Relaxed point defects in Ba5P3O13Cu (P63/m)

Each is one defect in a periodic cell, named by the atoms that it adds and removes. Nearby atoms may have rearranged, and its site needn't be the most stable one. Unless it was free, the lattice is the bulk crystal's, which may come from another functional.

Cu in place of one Ba atom (Ba19Cu5O52P12, charge -2, atomic moments summing to 0.7 μB), loosely relaxed in r2SCAN:
88
Lattice="-5.1856 8.9818 0 -10.3713 0 0 0 0 15.1677" pbc="T T T"
Ba -4.999 2.951 0.076
O -13.238 6.558 0.644
O -8.553 8.173 0.647
O -9.417 3.246 0.756
Cu -10.36 1.707 1.461
O -7.11 3.181 1.842
O -8.54 5.291 1.829
Ba -7.671 0.101 1.895
O -4.633 1.018 1.921
P -8.527 3.759 1.944
O -11.983 4.803 1.91
O -4.166 4.791 1.893
P -13.256 5.65 1.902
Ba -6.333 6.785 1.861
O -10.64 7.66 1.892
P -9.357 8.534 1.905
O -10.394 0.069 2.305
O -13.253 6.566 3.153
O -8.565 8.141 3.163
O -9.194 3.375 3.262
Ba -5.011 2.988 3.707
Ba -10.415 5.858 3.802
Cu -10.441 0.195 4.054
O -7.195 0.728 4.476
O -6.146 5.911 4.454
O -2.337 2.338 4.557
O -6.813 3.786 5.613
Ba -14.103 6.822 5.639
Ba -7.901 8.804 5.633
P -6.359 0.335 5.701
O -5.019 1.102 5.668
Ba -9.113 2.455 5.694
O -3.592 4.175 5.705
P -6.872 5.331 5.676
O -8.347 5.789 5.727
O -11.273 7.795 5.727
P -2.32 3.284 5.751
O -11.439 4.194 5.779
O -10.413 0.091 5.858
O -7.114 0.789 6.97
O -6.114 5.768 6.95
O -2.417 2.449 7.051
Cu -10.386 0.041 7.63
Ba -5.164 3.006 7.593
Ba -10.368 5.98 7.562
O -9.427 3.192 8.248
O -13.242 6.582 8.216
O -8.421 8.183 8.226
O -15.529 8.96 9.416
Ba -7.665 0.174 9.49
O -4.278 1.16 9.478
Ba -1.478 2.24 9.486
O -7.201 3.122 9.476
P -8.649 3.656 9.493
O -4.073 4.724 9.474
O -11.921 4.89 9.491
O -8.635 5.202 9.492
P -13.243 5.694 9.475
Ba -6.381 6.568 9.483
O -10.547 7.865 9.491
P -9.196 8.622 9.483
O -9.407 3.184 10.745
O -13.262 6.602 10.719
O -8.405 8.189 10.732
Cu -10.381 0.02 11.215
Ba -5.178 2.995 11.375
Ba -10.36 5.984 11.419
O -2.398 2.432 11.918
O -7.108 0.802 12.005
O -6.14 5.703 11.988
O -0.02 0.016 12.983
P -2.316 3.276 13.211
O -11.443 4.198 13.186
O -11.292 7.792 13.244
P -6.337 0.339 13.26
O -4.979 1.074 13.265
Ba -9.128 2.417 13.31
O -3.598 4.15 13.251
P -6.881 5.3 13.281
O -8.351 5.777 13.257
Ba -14.095 6.789 13.297
Ba -7.856 8.797 13.33
O -6.843 3.757 13.378
O -2.32 2.341 14.413
O -7.128 0.765 14.504
O -6.127 5.89 14.48
Cu -10.365 0.142 14.879
Ba -10.443 5.858 15.156

Cu in place of one P atom (Ba20Cu5O52P11, charge -4), loosely relaxed in r2SCAN:
88
Lattice="-5.1856 8.9818 0 -10.3713 0 0 0 0 15.1677" pbc="T T T"
Ba -10.395 6.018 0.039
Cu -10.413 0.153 0.066
Ba -5.213 3.022 0.081
O -9.761 2.013 0.364
O -13.254 6.626 0.626
O -8.531 8.161 0.626
Ba -7.915 0.573 1.844
O -4.131 1.235 1.869
Ba -1.386 2.233 1.886
O -6.84 3.045 1.912
O -4.141 4.815 1.892
O -11.998 4.897 1.878
O -8.958 5.348 1.886
P -13.287 5.748 1.886
Ba -6.617 6.335 1.89
O -10.695 8.085 1.856
O -5.454 8.601 1.936
P -9.277 8.682 1.876
Cu -8.839 3.56 2.474
O -13.242 6.622 3.149
O -8.566 8.182 3.156
O -9.618 2.022 3.342
Ba -5.197 2.999 3.714
Ba -10.425 6.081 3.733
Cu -10.384 0.111 3.772
O -7.122 0.707 4.543
O -2.357 2.43 4.51
O -6.096 5.859 4.527
Ba -14.081 6.851 5.586
Ba -7.834 8.831 5.586
O -4.955 1.111 5.739
Ba -9.134 2.412 5.655
P -2.321 3.347 5.733
O -6.892 3.824 5.749
O -11.455 4.27 5.728
O -0.023 0.02 5.796
P -6.302 0.357 5.774
O -3.604 4.207 5.758
P -6.868 5.365 5.752
O -8.309 5.921 5.763
O -11.236 7.819 5.851
O -7.049 0.851 7.036
O -2.34 2.463 7.007
O -6.097 5.802 7.018
Ba -10.359 5.98 7.534
Cu -10.376 0.058 7.626
Ba -5.164 3.03 7.598
O -9.485 3.283 8.226
O -13.292 6.623 8.219
O -8.379 8.244 8.223
O -10.355 0.079 9.479
Ba -7.672 0.173 9.468
O -4.272 1.194 9.475
Ba -1.488 2.287 9.485
O -7.263 3.116 9.467
P -8.687 3.71 9.465
O -4.087 4.744 9.476
O -11.946 4.935 9.475
O -8.601 5.256 9.463
P -13.271 5.731 9.473
Ba -6.363 6.646 9.479
O -10.519 7.884 9.468
P -9.179 8.656 9.473
O -9.488 3.288 10.705
O -13.297 6.632 10.72
O -8.386 8.24 10.726
Cu -0.025 0.039 11.338
Ba -5.19 3.021 11.36
Ba -10.358 5.974 11.409
O -7.012 0.823 11.877
O -6.131 5.748 11.918
O -2.358 2.459 11.953
O -11.203 7.808 13.104
O -5.245 8.949 13.148
P -6.301 0.341 13.162
O -4.973 1.121 13.248
P -2.35 3.351 13.221
O -6.922 3.805 13.242
O -3.629 4.218 13.173
O -11.481 4.272 13.227
P -6.888 5.346 13.202
O -8.329 5.903 13.196
Ba -9.161 2.359 13.278
Ba -14.083 6.861 13.357
Ba -7.851 8.835 13.364
O -7.178 0.67 14.36
O -6.106 5.863 14.412
O -2.416 2.448 14.451

Cu in place of one P atom (Ba20Cu5O52P11, charge -3, atomic moments summing to 0.9 μB), loosely relaxed in r2SCAN:
88
Lattice="-5.1856 8.9818 0 -10.3713 0 0 0 0 15.1677" pbc="T T T"
Ba -10.39 5.992 0.03
Cu -10.375 0.223 0.055
Ba -5.217 3.025 0.056
O -9.718 2.094 0.444
O -13.234 6.606 0.632
O -8.529 8.17 0.631
Ba -7.897 0.442 1.855
O -4.205 1.216 1.874
Ba -1.46 2.198 1.865
O -6.901 3.072 1.922
O -4.127 4.796 1.89
O -11.976 4.866 1.887
O -8.912 5.257 1.88
P -13.266 5.721 1.889
Ba -6.588 6.402 1.884
O -10.694 8.021 1.86
P -9.294 8.664 1.878
O -5.4 8.666 1.948
Cu -8.713 3.458 2.296
O -13.223 6.602 3.149
O -8.565 8.177 3.151
O -9.643 2.207 3.343
Ba -5.172 3.006 3.736
Ba -10.419 6.059 3.741
Cu -10.371 0.198 3.784
O -7.141 0.729 4.517
O -2.36 2.423 4.487
O -6.111 5.865 4.504
Ba -14.098 6.843 5.598
Ba -7.838 8.825 5.605
P -6.318 0.355 5.746
O -4.969 1.105 5.713
Ba -9.122 2.413 5.715
P -2.316 3.341 5.714
O -6.886 3.817 5.715
O -3.606 4.193 5.74
O -11.455 4.272 5.699
P -6.883 5.36 5.727
O -8.334 5.89 5.727
O -10.389 0.044 5.784
O -11.255 7.814 5.797
O -7.063 0.834 7.014
O -2.326 2.456 6.985
O -6.125 5.809 6.996
Ba -10.369 5.989 7.541
Cu -10.375 0.062 7.622
Ba -5.166 3.027 7.594
O -9.492 3.284 8.24
O -13.298 6.626 8.219
O -8.389 8.241 8.218
O -10.355 0.073 9.475
Ba -7.667 0.177 9.476
O -4.277 1.196 9.47
Ba -1.497 2.292 9.488
O -7.265 3.115 9.468
P -8.689 3.711 9.479
O -4.091 4.743 9.472
O -11.949 4.937 9.473
O -8.606 5.256 9.473
P -13.275 5.73 9.472
Ba -6.364 6.639 9.48
O -10.522 7.886 9.475
P -9.182 8.659 9.472
O -9.483 3.286 10.722
O -13.3 6.629 10.722
O -8.383 8.246 10.722
Cu -10.381 0.052 11.334
Ba -5.195 3.023 11.358
Ba -10.367 5.977 11.409
O -7.04 0.812 11.92
O -6.133 5.769 11.94
O -2.356 2.46 11.968
O -11.203 7.809 13.145
P -6.302 0.343 13.194
P -2.358 3.349 13.234
O -3.647 4.201 13.199
P -6.89 5.35 13.217
O -8.333 5.9 13.215
O -5.228 8.977 13.162
O -4.973 1.126 13.253
Ba -9.16 2.39 13.309
O -6.916 3.809 13.252
O -11.496 4.279 13.25
Ba -14.088 6.847 13.346
Ba -7.85 8.829 13.34
O -7.153 0.689 14.41
O -6.109 5.862 14.433
O -2.418 2.439 14.464

P in place of one O atom (Ba20Cu4O51P13, charge +1), loosely relaxed in r2SCAN:
88
Lattice="-5.1856 8.9818 0 -10.3713 0 0 0 0 15.1677" pbc="T T T"
O -9.467 3.045 0.578
O -8.429 8.172 0.602
O -13.853 7.111 1.219
O -12.292 5.122 1.438
P -15.146 8.323 1.697
Ba -1.475 2.201 1.824
Ba -7.277 0.589 1.908
O -4.294 1.16 1.853
O -7.266 3.335 1.854
P -8.804 3.544 1.865
Ba -6.798 6.176 1.933
O -10.552 7.852 1.855
P -9.201 8.616 1.852
O -4.345 4.824 1.96
O -9.088 5.057 1.961
P -13.522 5.767 2.067
O -9.454 2.852 3.066
O -8.419 8.196 3.106
O -13.221 6.247 3.469
Cu -15.259 8.705 3.822
Ba -5.121 3.009 3.857
Ba -10.543 6.056 3.865
O -2.305 2.474 4.323
O -7.057 0.841 4.471
O -6.084 5.748 4.465
O -11.462 4.28 5.648
O -8.358 5.845 5.602
P -6.323 0.364 5.741
Ba -9.181 2.382 5.704
P -2.243 3.254 5.659
O -6.93 3.756 5.695
P -6.915 5.301 5.684
O -11.323 7.817 5.741
Ba -7.81 8.761 5.66
O -15.489 8.921 5.669
O -4.944 1.065 5.76
O -3.594 3.987 5.827
Ba -14.09 6.628 5.88
O -2.062 2.259 6.813
O -7.123 0.833 6.969
O -6.191 5.778 6.958
Cu -15.51 8.963 7.539
Ba -10.328 5.975 7.564
Ba -5.236 2.963 7.655
O -9.407 3.223 8.2
O -8.375 8.17 8.199
O -13.208 6.615 8.312
O -10.333 0.002 9.383
O -4.21 1.164 9.445
Ba -1.468 2.242 9.432
P -9.152 8.621 9.449
Ba -7.636 0.159 9.482
O -7.22 3.094 9.512
P -8.657 3.656 9.472
O -4.042 4.706 9.478
O -11.891 4.874 9.505
O -8.612 5.201 9.496
P -13.212 5.673 9.529
Ba -6.362 6.567 9.487
O -10.507 7.877 9.469
O -9.472 3.19 10.693
O -8.36 8.192 10.701
O -13.228 6.541 10.803
Cu -10.324 0.026 11.231
Ba -5.111 2.973 11.328
Ba -10.34 5.997 11.386
O -7.078 0.821 11.987
O -2.279 2.404 11.995
O -6.062 5.871 12.042
O -10.325 0.056 13.054
Ba -9.099 2.457 13.166
P -2.257 3.289 13.25
O -6.831 3.791 13.207
Ba -7.816 8.797 13.213
P -6.327 0.378 13.252
O -4.944 1.066 13.261
O -3.57 4.112 13.284
O -11.426 4.254 13.254
P -6.829 5.336 13.263
O -8.287 5.848 13.285
Ba -14.06 6.738 13.274
O -11.349 7.822 13.3
O -7.105 0.879 14.485
O -2.251 2.373 14.496
O -6.068 5.756 14.536
Cu -10.255 0.03 14.892
Ba -10.352 6.012 15.035
Ba -5.119 3.038 15.136

P in place of one O atom (Ba20Cu4O51P13, charge +3), loosely relaxed in r2SCAN:
88
Lattice="-5.1856 8.9818 0 -10.3713 0 0 0 0 15.1677" pbc="T T T"
Ba -5.086 2.767 -0.001
O -8.971 3.637 0.572
O -13.516 6.502 0.631
O -8.06 8.183 0.674
P -8.329 5.273 0.76
O -10.338 7.779 1.728
Ba -7.518 0.007 1.942
O -10.164 0.327 1.89
O -4.081 1.063 1.913
Ba -1.58 2.298 1.898
O -4.052 4.512 1.89
O -11.932 4.966 1.856
P -13.342 5.6 1.887
P -8.985 8.527 1.86
O -7.047 2.722 2.017
P -8.259 3.591 2.044
Ba -5.949 6.879 2.149
O -9.284 3.465 3.118
O -13.454 6.525 3.111
O -8.304 8.014 3.147
Cu -10.215 0.269 3.818
Ba -10.384 6.065 3.84
Ba -5.028 2.875 3.874
O -7.068 0.795 4.411
O -2.28 2.385 4.402
O -6.117 5.78 4.41
O -11.393 4.242 5.598
O -8.358 5.764 5.616
O -10.306 0.061 5.661
P -6.353 0.304 5.692
P -2.224 3.276 5.67
O -6.813 3.767 5.688
O -3.545 4.078 5.734
P -6.884 5.309 5.666
Ba -14.089 6.728 5.739
O -11.366 7.748 5.653
Ba -7.799 8.779 5.722
O -4.966 0.983 5.752
Ba -9.084 2.478 5.77
O -7.164 0.756 6.916
O -2.155 2.356 6.898
O -6.165 5.862 6.907
Ba -10.358 5.956 7.535
Cu -10.323 0.05 7.558
Ba -5.139 2.957 7.616
O -9.426 3.216 8.213
O -13.386 6.594 8.234
O -8.356 8.108 8.219
Ba -7.672 0.148 9.439
O -4.174 1.125 9.429
Ba -1.473 2.251 9.441
O -11.997 4.88 9.408
Ba -6.388 6.572 9.436
O -10.54 7.877 9.412
P -9.162 8.577 9.445
O -7.214 3.095 9.475
P -8.65 3.653 9.469
O -4.154 4.714 9.531
O -8.62 5.198 9.498
P -13.318 5.677 9.463
O -15.55 8.974 9.455
O -9.46 3.191 10.698
O -13.275 6.568 10.725
O -8.426 8.119 10.724
Cu -10.349 0.049 11.328
Ba -5.134 2.825 11.271
Ba -10.468 5.98 11.285
O -7.222 0.987 11.989
O -2.38 2.362 12.005
O -6.409 6.292 12.748
Ba -9.229 2.471 13.131
O -6.846 3.806 13.126
Ba -14.148 6.766 13.141
O -11.605 7.838 13.062
O -10.334 0.077 13.247
P -6.486 0.391 13.196
O -5.051 0.964 13.234
P -2.388 3.29 13.231
O -11.561 4.254 13.199
Ba -7.815 8.842 13.201
O -3.72 4.085 13.251
P -7.223 5.229 13.41
O -8.722 5.489 13.406
O -7.19 0.797 14.511
O -2.344 2.42 14.511
Ba -10.978 6.19 14.886
Cu -10.245 0.191 15.138
O -6.926 5.277 15.103

P in place of one O atom (Ba20Cu4O51P13, charge -1), loosely relaxed in r2SCAN:
88
Lattice="-5.1856 8.9818 0 -10.3713 0 0 0 0 15.1677" pbc="T T T"
O -9.458 3.235 0.616
O -13.141 6.511 0.614
O -8.457 8.107 0.62
Ba -7.407 0.248 1.887
O -4.323 1.075 1.887
Ba -1.638 2.32 1.891
O -7.242 3.191 1.886
P -8.723 3.673 1.888
O -3.975 4.655 1.89
O -11.825 4.862 1.896
O -8.744 5.219 1.898
P -13.154 5.657 1.888
Ba -6.434 6.279 1.888
O -10.543 7.749 1.891
P -9.207 8.53 1.888
P -15.483 8.874 1.872
O -9.457 3.219 3.155
O -13.144 6.516 3.158
O -8.457 8.112 3.158
Ba -5.162 2.976 3.78
Ba -10.378 5.959 3.842
Cu -10.403 0.082 3.948
O -7.107 0.817 4.473
O -2.345 2.384 4.471
O -6.084 5.745 4.476
Ba -14.071 6.779 5.635
P -6.33 0.364 5.721
O -4.969 1.098 5.715
Ba -9.166 2.398 5.667
P -2.333 3.289 5.717
O -6.895 3.743 5.71
O -3.639 4.117 5.706
O -11.484 4.233 5.724
P -6.865 5.289 5.72
O -8.308 5.834 5.718
O -11.282 7.821 5.72
Ba -7.859 8.776 5.658
O -10.376 0.011 5.82
O -7.105 0.813 6.972
O -2.351 2.393 6.969
O -6.092 5.746 6.97
Cu -10.376 0.027 7.627
Ba -5.171 2.986 7.624
Ba -10.365 5.981 7.559
O -9.445 3.199 8.218
O -13.257 6.587 8.218
O -8.405 8.163 8.219
O -10.366 0.009 9.457
Ba -7.681 0.161 9.472
O -4.241 1.15 9.47
Ba -1.484 2.246 9.47
O -7.229 3.099 9.47
P -8.67 3.65 9.471
O -4.058 4.708 9.473
O -11.915 4.894 9.476
O -8.632 5.196 9.475
P -13.241 5.693 9.474
Ba -6.366 6.577 9.472
O -10.544 7.87 9.474
P -9.184 8.608 9.471
O -9.447 3.192 10.721
O -13.259 6.589 10.727
O -8.403 8.167 10.724
Cu -10.374 0.019 11.284
Ba -5.17 2.982 11.318
Ba -10.366 5.981 11.392
O -7.102 0.811 11.971
O -2.344 2.388 11.978
O -6.092 5.752 11.976
O -10.374 0.01 13.09
P -6.328 0.363 13.224
O -4.967 1.098 13.23
P -2.33 3.287 13.227
O -6.89 3.743 13.227
O -3.636 4.117 13.231
O -11.481 4.231 13.222
P -6.865 5.29 13.224
O -8.31 5.831 13.229
O -11.281 7.82 13.226
Ba -9.161 2.404 13.275
Ba -14.071 6.778 13.315
Ba -7.86 8.775 13.289
O -7.108 0.818 14.469
O -2.348 2.389 14.479
O -6.084 5.739 14.471
Cu -10.401 0.089 14.962
Ba -10.381 5.957 15.111
Ba -5.161 2.976 15.162

P in place of one O atom (Ba20Cu4O51P13, charge +2, atomic moments summing to 0.7 μB), loosely relaxed in r2SCAN:
88
Lattice="-5.1856 8.9818 0 -10.3713 0 0 0 0 15.1677" pbc="T T T"
O -9.468 3.047 0.559
O -8.353 8.2 0.61
O -13.991 7.109 1.217
O -12.326 5.186 1.401
P -15.104 8.345 1.697
Ba -1.524 2.309 1.816
O -7.247 3.306 1.827
O -10.498 7.837 1.829
P -9.157 8.622 1.848
Ba -7.196 0.577 1.932
O -4.295 1.158 1.856
P -8.789 3.491 1.86
Ba -6.816 6.155 1.926
O -4.349 4.819 2.011
O -9.076 5 2.024
P -13.543 5.776 2.088
O -9.417 2.717 3.022
O -8.38 8.207 3.107
O -13.214 6.329 3.449
Cu -15.304 8.637 3.819
Ba -5.129 3.004 3.888
Ba -10.515 6.109 3.89
O -2.313 2.483 4.307
O -6.077 5.773 4.446
O -7.073 0.829 4.477
P -2.228 3.259 5.646
O -11.46 4.299 5.609
O -8.348 5.887 5.591
O -15.482 8.894 5.643
Ba -9.185 2.393 5.708
O -6.943 3.786 5.677
P -6.91 5.331 5.669
Ba -7.838 8.783 5.684
P -6.344 0.366 5.758
O -4.97 1.074 5.777
O -3.584 3.975 5.839
O -11.336 7.821 5.764
Ba -14.061 6.597 5.91
O -2.004 2.26 6.787
O -6.179 5.799 6.942
O -7.157 0.842 6.973
Cu -15.508 8.952 7.53
Ba -10.32 5.967 7.572
Ba -5.262 2.98 7.657
O -9.404 3.215 8.198
O -8.377 8.174 8.194
O -13.203 6.618 8.318
O -10.334 -0.001 9.384
O -4.22 1.167 9.437
Ba -1.479 2.246 9.422
P -9.157 8.625 9.442
Ba -7.628 0.157 9.487
O -7.225 3.086 9.524
P -8.661 3.647 9.474
O -4.042 4.707 9.479
O -11.889 4.869 9.499
O -8.614 5.192 9.5
P -13.208 5.668 9.528
Ba -6.371 6.558 9.482
O -10.506 7.873 9.466
O -9.482 3.179 10.689
O -8.358 8.198 10.691
O -13.217 6.539 10.801
Cu -10.336 0.025 11.239
Ba -5.119 2.975 11.329
Ba -10.341 5.994 11.377
O -7.119 0.777 12.015
O -2.27 2.398 11.993
O -6.039 5.876 12.045
O -10.347 0.047 13.078
Ba -9.089 2.464 13.149
P -2.253 3.287 13.244
O -6.83 3.812 13.226
Ba -14.027 6.72 13.236
Ba -7.875 8.815 13.182
P -6.352 0.357 13.277
O -4.987 1.079 13.28
O -3.567 4.109 13.274
O -11.422 4.252 13.259
P -6.812 5.357 13.267
O -8.265 5.882 13.285
O -11.332 7.807 13.332
O -7.143 0.841 14.512
O -2.256 2.372 14.493
O -6.05 5.783 14.544
Cu -15.497 8.974 14.894
Ba -10.3 5.975 15.034
Ba -5.112 3.047 15.125

One Cu vacancy (Ba40Cu7O104P24, charge -1), relaxed in r2SCAN:
175
Lattice="10.3713 0 -7.5838 10.3713 0 7.5838 0 -17.9636 0" pbc="T T T"
Ba 10.382 -5.965 -7.553
Ba 12.932 -17.795 -5.695
Ba 8.945 -15.83 -5.697
P 12.083 -14.307 -5.676
O 8.801 -13.115 -5.692
O 12.098 -12.76 -5.723
O 10.21 -10.096 -5.695
P 11.558 -9.339 -5.69
Ba 7.891 -8.83 -5.689
O 11.298 -7.816 -5.688
O 8.327 -5.925 -5.696
O 11.5 -4.304 -5.667
P 12.68 -3.307 -5.681
Ba 9.239 -2.296 -5.701
O 10.372 -17.961 -5.382
O 11.317 -14.727 -4.408
O 7.49 -11.392 -4.437
O 12.346 -9.772 -4.438
O 6.118 -5.779 -4.441
O 12.693 -2.436 -4.412
O 7.104 -0.801 -4.412
Ba 10.365 -12.003 -3.778
Cu 5.186 -8.981 -3.792
Ba 10.358 -5.983 -3.819
Ba 5.201 -2.988 -3.779
Ba 15.54 -2.961 -3.778
Cu 10.372 -17.961 -3.603
O 13.629 -17.165 -3.151
O 8.068 -15.559 -3.152
O 9.439 -3.21 -3.154
O 14.634 -12.16 -3.146
O 8.393 -8.2 -3.146
O 13.271 -6.597 -3.148
P 4.01 -17.613 -1.902
P 14.404 -17.616 -1.896
O 5.358 -16.855 -1.854
O 15.774 -16.899 -1.893
Ba 11.596 -15.553 -1.884
P 8.05 -14.666 -1.898
O 3.404 -14.176 -1.891
O 13.846 -14.168 -1.885
O 6.721 -13.872 -1.892
O 17.099 -13.873 -1.855
O 9.239 -13.678 -1.891
P 3.469 -12.634 -1.891
P 13.864 -12.623 -1.894
O 12.415 -12.084 -1.899
Ba 6.667 -11.243 -1.9
Ba 17.05 -11.234 -1.89
O 9.437 -10.159 -1.899
Ba 12.861 -9.152 -1.899
O 5.179 -8.984 -1.897
O 15.555 -8.98 -1.896
P 9.184 -8.636 -1.897
O 10.536 -7.884 -1.898
Ba 6.377 -6.558 -1.9
Ba 16.753 -6.555 -1.894
P 2.881 -5.665 -1.895
P 13.254 -5.695 -1.897
O 8.637 -5.213 -1.898
O 11.924 -4.908 -1.894
O 4.102 -4.721 -1.896
O 14.444 -4.713 -1.897
P 8.67 -3.665 -1.9
O 7.227 -3.116 -1.89
O 17.581 -3.124 -1.922
Ba 11.861 -2.26 -1.885
O 4.267 -1.172 -1.914
O 14.602 -1.184 -1.884
Ba 7.675 -0.158 -1.881
O 10.378 -0.001 -1.791
O 3.18 -17.205 -0.67
O 18.507 -15.576 -0.671
O 19.796 -3.142 -0.674
O 13.627 -17.149 -0.647
O 8.066 -15.564 -0.647
O 4.259 -12.187 -0.642
O 14.63 -12.144 -0.645
O 8.398 -8.2 -0.645
O 18.759 -8.197 -0.645
O 2.882 -6.575 -0.647
O 13.274 -6.599 -0.647
O 9.448 -3.217 -0.648
Ba 5.16 -14.967 0.033
Ba 15.568 -14.998 0.034
Ba 10.373 -11.976 -0.026
Cu 5.185 -8.984 -0.001
Cu 15.557 -8.979 0.001
Ba 10.368 -5.987 0.026
Ba 5.174 -2.965 -0.033
Ba 15.583 -2.996 -0.032
Cu 10.371 0.001 0
O 11.295 -14.746 0.648
O 7.468 -11.364 0.647
O 17.86 -11.388 0.648
O 1.983 -9.766 0.646
O 12.344 -9.763 0.646
O 6.113 -5.819 0.646
O 16.483 -5.776 0.642
O 12.675 -2.399 0.648
O 7.115 -0.814 0.647
O 0.946 -14.82 0.674
O 2.236 -2.387 0.671
O 17.561 -0.758 0.67
O 10.364 -17.961 1.79
Ba 13.067 -17.805 1.882
O 6.141 -16.78 1.884
O 16.474 -16.791 1.914
Ba 8.88 -15.703 1.885
O 3.161 -14.839 1.922
O 13.515 -14.847 1.89
P 12.073 -14.298 1.901
O 6.298 -13.251 1.898
O 16.641 -13.242 1.896
O 8.819 -13.055 1.894
O 12.105 -12.75 1.899
P 7.489 -12.268 1.897
P 17.861 -12.298 1.896
Ba 3.99 -11.408 1.895
Ba 14.365 -11.405 1.9
O 10.206 -10.079 1.898
P 11.558 -9.327 1.898
O 5.187 -8.983 1.895
O 15.563 -8.979 1.897
Ba 7.881 -8.81 1.9
O 11.305 -7.804 1.9
Ba 3.693 -6.729 1.89
Ba 14.075 -6.719 1.901
O 8.327 -5.879 1.9
P 6.878 -5.34 1.894
P 17.273 -5.329 1.892
O 11.502 -4.285 1.891
O 3.643 -4.09 1.855
O 14.022 -4.09 1.893
O 6.897 -3.795 1.886
O 17.338 -3.787 1.891
P 12.692 -3.297 1.899
Ba 9.147 -2.41 1.884
O 4.968 -1.064 1.893
O 15.384 -1.108 1.854
P 6.338 -0.347 1.897
P 16.731 -0.35 1.903
O 7.471 -11.366 3.148
O 12.349 -9.763 3.146
O 6.108 -5.803 3.147
O 11.303 -14.753 3.154
O 12.673 -2.404 3.152
O 7.113 -0.798 3.151
Cu 10.37 0 3.603
Ba 5.202 -15.003 3.779
Ba 15.541 -14.975 3.78
Ba 10.384 -11.98 3.82
Cu 5.186 -8.981 3.792
Ba 10.377 -5.96 3.778
O 13.637 -17.162 4.412
O 8.049 -15.527 4.413
O 14.624 -12.184 4.441
O 8.396 -8.191 4.439
O 13.251 -6.571 4.437
O 9.425 -3.236 4.409
O 10.37 -0.001 5.381
Ba 11.502 -15.667 5.702
P 8.062 -14.656 5.681
O 9.242 -13.659 5.668
O 12.415 -12.038 5.696
O 9.444 -10.147 5.689
Ba 12.851 -9.133 5.69
P 9.184 -8.625 5.691
O 10.532 -7.867 5.695
O 8.644 -5.202 5.724
O 11.941 -4.848 5.692
P 8.659 -3.655 5.676
Ba 11.797 -2.132 5.698
Ba 7.81 -0.168 5.696
Ba 10.36 -11.998 7.554
